Relaxed surfaces of Sc5Se6 (C2/m)

Miller indices refer to the conventional cell with roughly a = 6.7 Å, b = 11.5 Å, c = 6.7 Å, beta = 109.6°. A slab's termination, or an adsorbate's site, needn't be the most stable one. Unless it was free, the lattice is the bulk crystal's, which may come from another functional.

A (131) slab (20 Sc and 24 Se atoms), relaxed in r2SCAN:
44
Lattice="8.5785 0 0 3.4452 10.3072 0 0 0 23.0693" pbc="T T F"
Se 6.019 0.856 7.097
Se 0.879 2.578 7.333
Se 4.295 4.242 7.35
Se 7.805 5.977 7.374
Se 11.089 7.759 7.369
Se 6.009 9.498 7.373
Sc 3.472 1.697 7.694
Sc 6.846 3.436 7.672
Sc 1.771 5.175 7.676
Sc 8.546 8.595 7.679
Sc 3.445 10.282 7.689
Sc 4.337 4.312 10.117
Se 5.159 6.878 10.123
Sc 2.605 7.75 10.139
Se 8.546 0.014 10.248
Sc 0.865 2.557 10.166
Se 6.859 3.386 10.218
Sc 7.698 6.024 10.152
Se 8.599 8.633 10.234
Sc 6.011 9.421 10.175
Se 3.47 1.699 10.253
Se 1.733 5.154 10.267
Se 5.991 0.859 12.803
Se 4.255 4.314 12.816
Se 7.757 5.999 12.821
Se 2.571 7.687 12.835
Se 9.445 2.627 12.852
Sc 6.859 3.456 12.903
Sc 5.159 6.899 12.894
Sc 8.565 8.57 12.931
Se 6.01 9.442 12.946
Sc 3.472 10.296 12.918
Sc 3.388 1.701 12.952
Sc 5.953 0.838 15.394
Sc 0.879 2.577 15.397
Sc 4.253 4.316 15.375
Sc 7.725 6.038 15.381
Sc 2.624 7.725 15.39
Se 8.498 0.036 15.696
Se 3.429 1.771 15.719
Se 6.846 3.435 15.736
Se 5.161 6.822 15.696
Se 8.659 8.561 15.7
Se 10.284 5.157 15.973
